Relaxed structures from a DFT study of these cases:
- the reaction HfCp(NMe2)3 → C11H22HfN3* + H* (by C-H scission; HfCp(NMe2)3 = (cyclopentadienyl)tris(dimethylamido)hafnium) at a full inhibitor layer of butanethiol (bound by BuSH → C4H9S* + ½ H2; 5.7 per nm²), less one molecule per cell, on bare Ru(0001)
- (cyclopentadienyl)tris(dimethylamido)hafnium adsorbed on a full inhibitor layer of butanethiol (bound by BuSH → C4H9S* + ½ H2; 5.7 per nm²), less one molecule per cell, on bare Ru(0001)
- the reaction HfCp(NMe2)3 → Hf(C5H5)(NMe2)2* + NMe2* (HfCp(NMe2)3 = (cyclopentadienyl)tris(dimethylamido)hafnium) at a full inhibitor layer of butanethiol (bound by BuSH → C4H9S* + ½ H2; 5.7 per nm²), less one molecule per cell, on bare Ru(0001)
- the reaction [C4H9S]* + HfCp(NMe2)3 → NMe2* + [C4H9S]Hf(C5H5)(NMe2)2 (HfCp(NMe2)3 = (cyclopentadienyl)tris(dimethylamido)hafnium) at a full inhibitor layer of butanethiol (bound by BuSH → C4H9S* + ½ H2; 5.7 per nm²), less one molecule per cell, on bare Ru(0001)
- the reaction HfCp(NMe2)3 → C11H22HfN3* + H* (by C-H scission; HfCp(NMe2)3 = (cyclopentadienyl)tris(dimethylamido)hafnium) at a full inhibitor layer of butanethiol (bound by BuSH → C4H9S* + ½ H2; 5.7 per nm²) on bare Ru(0001)
- (cyclopentadienyl)tris(dimethylamido)hafnium adsorbed on a full inhibitor layer of butanethiol (bound by BuSH → C4H9S* + ½ H2; 5.7 per nm²) on bare Ru(0001)
- the reaction [C4H9S]* + HfCp(NMe2)3 → NMe2* + [C4H9S]Hf(C5H5)(NMe2)2 (HfCp(NMe2)3 = (cyclopentadienyl)tris(dimethylamido)hafnium) at a full inhibitor layer of butanethiol (bound by BuSH → C4H9S* + ½ H2; 5.7 per nm²) on bare Ru(0001)
- the reaction HfCp(NMe2)3 → Hf(C5H5)(NMe2)2* + NMe2* (HfCp(NMe2)3 = (cyclopentadienyl)tris(dimethylamido)hafnium) at a full inhibitor layer of butanethiol (bound by BuSH → C4H9S* + ½ H2; 5.7 per nm²) on bare Ru(0001)

They can include metastable forms and reference structures, such as a clean host or a free molecule. Learned potentials proposed many of the starting structures, and made any amorphous part.

A slab (C43H95HfN3Ru100S8), relaxed in r2SCAN+rVV10 with the first 50 atoms held:
250
Lattice="13.485 0 0 -6.7425 11.6784 0 0 0 32.5" pbc="T T F"
Ru 0 1.557 6
Ru 2.697 1.557 6
Ru 5.394 1.557 6
Ru 8.091 1.557 6
Ru 10.788 1.557 6
Ru -1.349 3.893 6
Ru 1.348 3.893 6
Ru 4.045 3.893 6
Ru 6.742 3.893 6
Ru 9.439 3.893 6
Ru -2.697 6.229 6
Ru 0 6.229 6
Ru 2.697 6.229 6
Ru 5.394 6.229 6
Ru 8.091 6.229 6
Ru -4.046 8.564 6
Ru -1.349 8.564 6
Ru 1.348 8.564 6
Ru 4.045 8.564 6
Ru 6.742 8.564 6
Ru -5.394 10.9 6
Ru -2.697 10.9 6
Ru 0 10.9 6
Ru 2.697 10.9 6
Ru 5.394 10.9 6
Ru 1.348 0.779 8.126
Ru 4.045 0.779 8.126
Ru 6.742 0.779 8.126
Ru 9.439 0.779 8.126
Ru 12.136 0.779 8.126
Ru 0 3.114 8.126
Ru 2.697 3.114 8.126
Ru 5.394 3.114 8.126
Ru 8.091 3.114 8.126
Ru 10.788 3.114 8.126
Ru -1.349 5.45 8.126
Ru 1.348 5.45 8.126
Ru 4.045 5.45 8.126
Ru 6.742 5.45 8.126
Ru 9.439 5.45 8.126
Ru -2.697 7.786 8.126
Ru 0 7.786 8.126
Ru 2.697 7.786 8.126
Ru 5.394 7.786 8.126
Ru 8.091 7.786 8.126
Ru -4.046 10.121 8.126
Ru -1.349 10.121 8.126
Ru 1.348 10.121 8.126
Ru 4.045 10.121 8.126
Ru 6.742 10.121 8.126
Ru 5.389 1.557 10.237
Ru 8.088 1.555 10.235
Ru 10.789 1.557 10.229
Ru 6.736 3.897 10.247
Ru -2.695 6.237 10.23
Ru -0.008 6.224 10.235
Ru 5.4 6.236 10.239
Ru -4.042 8.57 10.232
Ru 4.051 8.562 10.231
Ru 0.007 10.905 10.247
Ru 2.7 10.904 10.239
Ru 0.013 1.549 10.259
Ru 2.689 1.561 10.257
Ru -1.358 3.889 10.257
Ru 1.354 3.885 10.251
Ru 4.04 3.89 10.254
Ru 9.445 3.895 10.258
Ru 2.698 6.233 10.268
Ru 8.095 6.232 10.252
Ru -1.351 8.552 10.252
Ru 1.355 8.557 10.258
Ru 6.745 8.564 10.252
Ru -5.389 10.911 10.257
Ru -2.7 10.904 10.252
Ru 5.4 10.903 10.264
Ru 1.37 0.778 12.328
Ru 4.014 0.762 12.324
Ru 6.781 0.776 12.308
Ru 9.413 0.754 12.3
Ru 0.006 3.147 12.328
Ru 5.404 3.104 12.306
Ru 10.787 3.108 12.319
Ru 8.086 3.161 12.31
Ru -1.348 5.442 12.32
Ru 4.047 5.42 12.317
Ru 9.422 5.425 12.319
Ru 1.34 5.472 12.286
Ru 6.738 5.471 12.274
Ru -2.691 7.758 12.32
Ru 0.008 7.809 12.321
Ru 2.696 7.765 12.335
Ru 5.418 7.775 12.329
Ru 8.066 7.783 12.326
Ru -4.042 10.14 12.33
Ru -1.353 10.108 12.304
Ru 1.342 10.12 12.318
Ru 4.046 10.111 12.31
Ru 6.76 10.141 12.3
Ru 12.16 0.758 12.383
Ru 2.678 3.145 12.358
H 0.012 0.019 13.416
S 5.412 1.502 13.994
S 10.705 1.464 14.021
S -4.023 8.576 14.02
S 4.104 8.572 14.03
S 0.055 9.312 14.092
S -0.278 4.557 14.182
S 3.544 4.314 14.312
S 8.615 4.407 14.281
H 6.274 5.083 14.668
H 7.439 6.351 15.106
C 7.236 5.279 15.163
H 1.749 5.765 15.175
H 11.185 3.862 15.289
H 3.404 0.159 15.359
H 6.591 9.064 15.423
C -1.278 4.02 15.639
C 2.702 5.397 15.553
H 3.377 6.25 15.65
H 5.678 10.541 15.593
H 1.465 8.266 15.705
H 3.646 11.492 15.688
C 10.531 0.895 15.767
C 5.129 1.332 15.812
C 0.431 8.618 15.763
C 4.517 8.754 15.823
C -3.815 8.996 15.804
H 8.443 1.339 15.95
H 3.037 1.775 15.907
H -0.222 7.748 15.874
H -2.762 9.278 15.893
H -0.85 3.062 15.95
C 5.798 9.539 16.016
H -4.429 9.886 15.965
H 5.849 0.579 16.146
C 3.695 0.92 16.092
H 5.385 2.3 16.248
H 4.605 7.743 16.229
H 11.488 1.096 16.259
H 3.65 9.242 16.28
H 9.493 2.657 16.419
H -1.586 6.001 16.398
C 9.376 1.57 16.478
H -3.679 6.954 16.483
H 6.999 3.705 16.601
C 7.178 4.786 16.597
H 8.215 7.673 16.642
H 0.848 10.512 16.689
H 1.713 3.964 16.819
C -1.224 5.032 16.762
C -4.201 7.88 16.752
H -0.825 9.997 16.811
C 2.546 4.678 16.881
H 5.147 5.398 16.87
C 0.21 9.636 16.863
H 3.443 4.078 17.082
H 8.156 4.936 17.074
H -0.186 5.181 17.076
C 6.098 5.495 17.402
H 6.323 6.568 17.429
C 3.496 0.38 17.506
C 6.22 9.625 17.485
H 2.437 0.116 17.611
H 7.081 10.3 17.554
H -2.691 11.12 17.618
H 10.362 4.68 17.712
H 1.448 6.272 17.832
H 6.577 8.648 17.823
C 9.288 1.143 17.941
H 9.117 0.061 18
C -2.059 4.584 17.96
C 2.329 5.654 18.035
H -1.891 3.512 18.125
H 3.177 6.35 18.071
H 4.682 11.035 18.093
H 7.226 1.73 18.23
C -3.904 8.263 18.201
H -2.817 8.303 18.345
C 0.468 9.061 18.253
H 10.26 1.318 18.421
H -0.076 8.114 18.354
H 1.531 8.81 18.353
H -4.266 9.281 18.383
C 5.126 10.099 18.436
H -0.371 0.909 18.461
H 3.409 2.308 18.5
H 4.32 9.365 18.516
C 3.902 1.339 18.617
H 4.98 1.517 18.612
C 8.201 1.891 18.699
H 8.393 2.966 18.689
H 1.146 1.768 18.795
H 5.646 3.913 18.815
C 5.961 4.961 18.821
H 9.188 6.278 18.991
H -1.801 6.44 19.046
C 0.17 1.499 19.211
C -1.731 5.365 19.225
C 8.94 7.319 19.209
H 7.852 7.407 19.182
H -1.027 10.227 19.305
H 0.569 10.969 19.287
H -0.382 2.421 19.393
H 1.352 4.248 19.371
C 2.181 4.96 19.383
H 6.913 5.014 19.356
H 5.224 5.528 19.395
C 0.044 10.014 19.364
H 5.533 10.262 19.438
H -5.149 11.092 19.419
H 3.636 0.943 19.601
H 3.086 4.401 19.634
H -0.712 5.155 19.561
H 8.133 1.573 19.741
H -2.416 5.127 20.041
H 10.934 2.682 20.069
H 1.995 5.676 20.189
H -4.218 7.533 20.229
H 0.248 9.597 20.353
C -5.61 11.356 20.363
N 0.333 0.747 20.453
H 10.343 0.216 20.941
C 10.884 2.373 21.102
H -5.443 10.744 21.238
C 10.569 1.07 21.565
H 2.498 3.308 21.873
H 2.202 1.593 22.18
C 11.101 3.198 22.223
H -2.108 4.24 22.193
Hf -0.545 1.406 22.281
H 5.477 10.273 22.35
C 2.084 2.597 22.602
H 0.884 4.992 22.82
N 0.688 2.89 22.904
C 10.585 1.099 22.982
H 6.878 9.459 23.044
C 6.131 10.245 23.229
C 10.922 2.415 23.389
H 2.703 2.646 23.509
C 0.562 4.195 23.508
N 6.762 11.531 23.451
H 10.386 0.265 23.637
H -0.468 4.394 23.801
H 5.524 9.927 24.09
H 11.03 2.754 24.408
H 1.189 4.275 24.407
H -5.019 10.762 24.43
C -5.824 11.496 24.583
H 1.373 0.796 24.739
H -6.347 11.212 25.508

A slab (C32H72Ru100S8), relaxed in r2SCAN+rVV10 with the first 50 atoms held:
212
Lattice="13.485 0 0 -6.7425 11.6784 0 0 0 27.5" pbc="T T F"
Ru 0 1.557 6
Ru 2.697 1.557 6
Ru 5.394 1.557 6
Ru 8.091 1.557 6
Ru 10.788 1.557 6
Ru -1.349 3.893 6
Ru 1.348 3.893 6
Ru 4.045 3.893 6
Ru 6.742 3.893 6
Ru 9.439 3.893 6
Ru -2.697 6.229 6
Ru 0 6.229 6
Ru 2.697 6.229 6
Ru 5.394 6.229 6
Ru 8.091 6.229 6
Ru -4.046 8.564 6
Ru -1.349 8.564 6
Ru 1.348 8.564 6
Ru 4.045 8.564 6
Ru 6.742 8.564 6
Ru -5.394 10.9 6
Ru -2.697 10.9 6
Ru 0 10.9 6
Ru 2.697 10.9 6
Ru 5.394 10.9 6
Ru 1.348 0.779 8.126
Ru 4.045 0.779 8.126
Ru 6.742 0.779 8.126
Ru 9.439 0.779 8.126
Ru 12.136 0.779 8.126
Ru 0 3.114 8.126
Ru 2.697 3.114 8.126
Ru 5.394 3.114 8.126
Ru 8.091 3.114 8.126
Ru 10.788 3.114 8.126
Ru -1.349 5.45 8.126
Ru 1.348 5.45 8.126
Ru 4.045 5.45 8.126
Ru 6.742 5.45 8.126
Ru 9.439 5.45 8.126
Ru -2.697 7.786 8.126
Ru 0 7.786 8.126
Ru 2.697 7.786 8.126
Ru 5.394 7.786 8.126
Ru 8.091 7.786 8.126
Ru -4.046 10.121 8.126
Ru -1.349 10.121 8.126
Ru 1.348 10.121 8.126
Ru 4.045 10.121 8.126
Ru 6.742 10.121 8.126
Ru 0.013 1.55 10.25
Ru 5.388 1.556 10.239
Ru 8.09 1.554 10.237
Ru 10.79 1.557 10.231
Ru 6.737 3.896 10.247
Ru -2.697 6.237 10.226
Ru -0.008 6.225 10.237
Ru 5.401 6.235 10.24
Ru -4.044 8.572 10.233
Ru 4.052 8.561 10.233
Ru 0.006 10.906 10.248
Ru 2.701 10.906 10.239
Ru 2.683 1.561 10.262
Ru -1.357 3.89 10.256
Ru 1.354 3.888 10.254
Ru 4.041 3.891 10.255
Ru 9.445 3.895 10.258
Ru 2.697 6.234 10.273
Ru 8.094 6.231 10.252
Ru -1.352 8.552 10.252
Ru 1.356 8.557 10.26
Ru 6.744 8.565 10.258
Ru -5.39 10.911 10.255
Ru -2.706 10.904 10.254
Ru 5.396 10.902 10.259
Ru 12.188 0.747 12.343
Ru 1.345 0.773 12.311
Ru 4.014 0.766 12.326
Ru 6.78 0.776 12.309
Ru 9.423 0.754 12.309
Ru 0.011 3.138 12.328
Ru 5.406 3.101 12.31
Ru 10.79 3.101 12.322
Ru 8.091 3.16 12.312
Ru -1.355 5.446 12.32
Ru 4.046 5.421 12.318
Ru 9.424 5.424 12.318
Ru 1.338 5.472 12.295
Ru 6.738 5.468 12.277
Ru -2.692 7.759 12.317
Ru 0.008 7.816 12.322
Ru 2.698 7.768 12.339
Ru 5.422 7.773 12.332
Ru 8.064 7.778 12.326
Ru -1.355 10.107 12.303
Ru 1.342 10.121 12.316
Ru 4.054 10.12 12.314
Ru -4.055 10.158 12.342
Ru 6.753 10.161 12.291
Ru 2.684 3.143 12.36
S 10.77 1.445 14.009
S 5.405 1.487 14.004
S -4.018 8.575 14.01
S 4.118 8.588 14.04
S 0.05 9.331 14.095
S -0.25 4.581 14.158
S 3.571 4.302 14.31
S 8.651 4.391 14.278
H 6.31 5.079 14.656
H 7.483 6.328 15.126
C 7.271 5.257 15.162
H 1.793 5.739 15.22
H 3.395 0.101 15.344
H 6.663 8.964 15.34
H -2.14 3.732 15.382
H 5.869 10.516 15.468
C 2.748 5.36 15.584
C -1.124 3.994 15.681
H 3.426 6.21 15.694
H 1.414 8.169 15.658
C 0.394 8.558 15.736
H 3.844 11.522 15.74
C 10.6 0.935 15.772
C 5.105 1.285 15.818
H -0.294 7.711 15.812
C 4.596 8.816 15.818
C -3.744 8.939 15.795
H 8.473 1.172 15.879
H 3.005 1.705 15.913
H -2.676 9.169 15.863
C 5.931 9.526 15.935
H -0.585 3.088 15.975
H -4.309 9.852 15.991
H 5.829 0.532 16.142
C 3.673 0.856 16.089
H 11.514 1.265 16.272
H 5.354 2.248 16.27
H 4.643 7.814 16.255
H 3.771 9.363 16.283
C 9.362 1.498 16.435
H 9.376 2.591 16.369
H -3.686 6.877 16.414
H -1.742 5.875 16.501
H 6.986 3.664 16.569
C 7.196 4.739 16.587
H 8.245 7.66 16.626
C -4.162 7.817 16.72
H 0.894 10.391 16.743
H 1.761 3.9 16.818
C -1.109 5.027 16.789
C 2.602 4.602 16.892
H -0.096 5.42 16.916
H 5.181 5.399 16.864
C 0.219 9.537 16.879
H -0.799 9.943 16.851
H 3.495 3.987 17.061
H 8.178 4.853 17.067
C 6.133 5.464 17.399
H 6.385 6.529 17.442
C 6.422 9.645 17.379
H 7.44 10.043 17.358
C 3.476 0.294 17.497
H -2.66 11.066 17.609
H -4.311 11.653 17.594
H 6.497 8.645 17.818
C 9.276 1.069 17.898
H 1.539 6.178 17.907
H 5.519 11.547 17.896
H 10.844 4.149 18.028
H 2.483 11.653 17.958
H 7.147 1.412 18.121
C -1.587 4.437 18.115
C 2.409 5.538 18.082
H 3.268 6.217 18.139
C -3.822 8.14 18.173
C 0.458 8.879 18.235
H -1.036 3.508 18.307
H -0.139 7.961 18.292
H -2.732 8.163 18.291
H 1.505 8.562 18.307
C 5.57 10.527 18.28
H 10.2 1.356 18.413
H -4.17 9.151 18.41
H 4.546 10.154 18.365
H 3.203 2.172 18.539
C 3.805 1.265 18.622
H 4.857 1.56 18.602
C 8.084 1.688 18.613
H 8.152 2.777 18.602
H 5.638 3.872 18.785
C 5.977 4.911 18.808
H 9.309 6.123 18.899
H -1.906 6.336 19.113
H 7.948 7.22 19.119
C 9.038 7.152 19.149
H 6.926 4.934 19.349
C -1.393 5.391 19.286
H 5.987 10.57 19.289
H 1.417 4.088 19.356
C 2.252 4.793 19.4
H 5.25 5.485 19.387
H -0.335 5.615 19.43
C 0.106 9.791 19.401
H -0.944 10.095 19.355
H 0.709 10.701 19.386
H 3.61 0.821 19.6
H 3.152 4.222 19.636
H 8.021 1.368 19.656
H -1.774 4.97 20.218
H 2.067 5.479 20.23
H -4.128 7.341 20.176
H 0.268 9.294 20.359

A slab (C43H95HfN3Ru100S8, net moment 0.9 μB), relaxed in r2SCAN+rVV10 with the first 50 atoms held:
250
Lattice="13.485 0 0 -6.7425 11.6784 0 0 0 32.5" pbc="T T F"
Ru 0 1.557 6
Ru 2.697 1.557 6
Ru 5.394 1.557 6
Ru 8.091 1.557 6
Ru 10.788 1.557 6
Ru -1.349 3.893 6
Ru 1.348 3.893 6
Ru 4.045 3.893 6
Ru 6.742 3.893 6
Ru 9.439 3.893 6
Ru -2.697 6.229 6
Ru 0 6.229 6
Ru 2.697 6.229 6
Ru 5.394 6.229 6
Ru 8.091 6.229 6
Ru -4.046 8.564 6
Ru -1.349 8.564 6
Ru 1.348 8.564 6
Ru 4.045 8.564 6
Ru 6.742 8.564 6
Ru -5.394 10.9 6
Ru -2.697 10.9 6
Ru 0 10.9 6
Ru 2.697 10.9 6
Ru 5.394 10.9 6
Ru 1.348 0.779 8.126
Ru 4.045 0.779 8.126
Ru 6.742 0.779 8.126
Ru 9.439 0.779 8.126
Ru 12.136 0.779 8.126
Ru 0 3.114 8.126
Ru 2.697 3.114 8.126
Ru 5.394 3.114 8.126
Ru 8.091 3.114 8.126
Ru 10.788 3.114 8.126
Ru -1.349 5.45 8.126
Ru 1.348 5.45 8.126
Ru 4.045 5.45 8.126
Ru 6.742 5.45 8.126
Ru 9.439 5.45 8.126
Ru -2.697 7.786 8.126
Ru 0 7.786 8.126
Ru 2.697 7.786 8.126
Ru 5.394 7.786 8.126
Ru 8.091 7.786 8.126
Ru -4.046 10.121 8.126
Ru -1.349 10.121 8.126
Ru 1.348 10.121 8.126
Ru 4.045 10.121 8.126
Ru 6.742 10.121 8.126
Ru 5.389 1.557 10.238
Ru 8.088 1.555 10.235
Ru 10.789 1.557 10.229
Ru 6.736 3.897 10.247
Ru -2.695 6.237 10.23
Ru -0.008 6.224 10.235
Ru 5.401 6.236 10.239
Ru -4.042 8.57 10.232
Ru 4.051 8.562 10.231
Ru 0.007 10.905 10.247
Ru 2.7 10.904 10.239
Ru 0.013 1.549 10.259
Ru 2.689 1.562 10.256
Ru -1.358 3.889 10.257
Ru 1.354 3.885 10.251
Ru 4.04 3.89 10.254
Ru 9.445 3.895 10.258
Ru 2.697 6.233 10.268
Ru 8.095 6.232 10.252
Ru -1.351 8.551 10.252
Ru 1.355 8.557 10.258
Ru 6.746 8.564 10.252
Ru -5.389 10.911 10.257
Ru -2.701 10.903 10.251
Ru 5.4 10.903 10.264
Ru 1.37 0.778 12.328
Ru 4.014 0.762 12.324
Ru 6.78 0.776 12.308
Ru 9.413 0.754 12.3
Ru 0.005 3.147 12.327
Ru 5.403 3.104 12.307
Ru 10.787 3.107 12.319
Ru 8.086 3.161 12.31
Ru -1.348 5.443 12.32
Ru 4.047 5.42 12.316
Ru 9.422 5.425 12.319
Ru 1.34 5.471 12.287
Ru 6.738 5.471 12.275
Ru -2.692 7.759 12.319
Ru 0.008 7.809 12.321
Ru 2.697 7.766 12.335
Ru 5.418 7.775 12.328
Ru 8.067 7.783 12.326
Ru -4.042 10.14 12.33
Ru -1.352 10.108 12.304
Ru 1.341 10.12 12.319
Ru 4.046 10.111 12.31
Ru 6.76 10.141 12.3
Ru 12.161 0.758 12.383
Ru 2.678 3.145 12.358
H 0.011 0.02 13.416
S 5.411 1.501 13.995
S 10.705 1.464 14.021
S -4.023 8.577 14.021
S 4.105 8.573 14.03
S 0.055 9.312 14.092
S -0.279 4.558 14.181
S 3.543 4.314 14.311
S 8.614 4.408 14.279
H 6.273 5.088 14.667
H 7.441 6.353 15.106
C 7.236 5.282 15.162
H 1.749 5.763 15.178
H 11.188 3.866 15.29
H 3.406 0.153 15.363
H 6.594 9.067 15.421
C -1.276 4.021 15.64
C 2.703 5.395 15.555
H 5.677 10.542 15.593
H 3.378 6.248 15.65
H 1.466 8.27 15.704
H 3.647 11.495 15.688
C 10.532 0.897 15.768
C 5.13 1.329 15.812
C 0.431 8.619 15.764
C 4.521 8.752 15.822
C -3.815 8.993 15.805
H 8.444 1.343 15.948
H 3.038 1.77 15.911
H -0.848 3.062 15.949
H -0.22 7.748 15.874
H -2.76 9.274 15.894
C 5.801 9.54 16.014
H -4.427 9.883 15.968
H 5.852 0.576 16.143
C 3.697 0.916 16.095
H 5.387 2.297 16.248
H 4.612 7.74 16.225
H 11.489 1.099 16.259
H 3.655 9.237 16.281
H 9.495 2.659 16.422
H -1.577 6.002 16.404
C 9.377 1.572 16.478
H -3.68 6.951 16.482
H 6.998 3.706 16.599
C 7.178 4.786 16.596
H 8.215 7.671 16.642
H 0.844 10.514 16.69
H 1.719 3.958 16.821
C -1.218 5.031 16.766
C -4.201 7.877 16.752
H -0.827 9.994 16.815
C 2.55 4.675 16.882
H 5.148 5.401 16.87
C 0.209 9.636 16.864
H 3.448 4.077 17.082
H 8.156 4.934 17.072
H -0.181 5.175 17.081
C 6.099 5.497 17.402
H 6.326 6.568 17.431
C 3.503 0.379 17.51
C 6.221 9.627 17.484
H 2.445 0.114 17.621
H 7.08 10.304 17.553
H -2.683 11.119 17.623
H 10.365 4.681 17.711
H 1.449 6.267 17.832
H 6.583 8.65 17.821
C 9.287 1.142 17.94
H 9.115 0.06 17.996
C -2.057 4.582 17.961
C 2.33 5.65 18.036
H -1.89 3.51 18.125
H 3.177 6.347 18.073
H 4.675 11.027 18.087
H 7.224 1.73 18.227
C -3.902 8.26 18.201
H -2.815 8.298 18.344
H 1.536 8.812 18.349
C 0.473 9.06 18.253
H 10.257 1.315 18.422
H -0.069 8.112 18.354
H -4.263 9.277 18.384
C 5.127 10.096 18.435
H -0.383 0.912 18.474
H 3.415 2.307 18.5
H 4.327 9.357 18.523
C 3.909 1.34 18.619
H 4.988 1.518 18.614
C 8.199 1.889 18.696
H 8.392 2.964 18.69
H 1.137 1.759 18.817
H 5.644 3.913 18.812
C 5.961 4.959 18.819
H 9.189 6.274 18.99
H -1.796 6.435 19.053
C 0.159 1.494 19.231
C -1.729 5.358 19.229
C 8.942 7.315 19.208
H 7.854 7.406 19.184
H -1.022 10.221 19.312
H 0.573 10.966 19.288
H -0.387 2.422 19.404
H 1.356 4.237 19.368
C 2.181 4.955 19.383
H 6.912 5.011 19.355
H 5.225 5.527 19.394
C 0.05 10.011 19.366
H 5.536 10.272 19.433
H -5.158 11.085 19.438
H 3.642 0.946 19.603
H 3.087 4.4 19.637
H -0.711 5.144 19.565
H 8.13 1.569 19.738
H -2.414 5.118 20.043
H 10.918 2.671 20.081
H 1.99 5.669 20.188
H -4.214 7.53 20.228
H 0.259 9.593 20.353
C -5.619 11.341 20.383
N 0.307 0.75 20.477
H 10.324 0.207 20.955
C 10.865 2.364 21.113
H -5.451 10.729 21.257
C 10.546 1.063 21.578
H 2.492 3.335 21.894
H 2.21 1.612 22.172
C 11.084 3.188 22.235
H -2.122 4.23 22.207
Hf -0.554 1.4 22.28
H 5.468 10.263 22.359
C 2.083 2.607 22.609
N 0.682 2.882 22.912
H 0.862 4.987 22.856
C 10.561 1.092 22.994
H 6.867 9.456 23.064
C 6.117 10.241 23.241
C 10.902 2.405 23.4
H 2.698 2.651 23.519
C 0.544 4.178 23.532
N 6.742 11.529 23.463
H 10.362 0.257 23.649
H -0.487 4.366 23.827
H 5.506 9.924 24.101
H 11.012 2.743 24.42
H 1.169 4.252 24.434
H -5.043 10.773 24.46
C -5.855 11.502 24.603
H 1.335 0.806 24.76
H -6.385 11.218 25.525
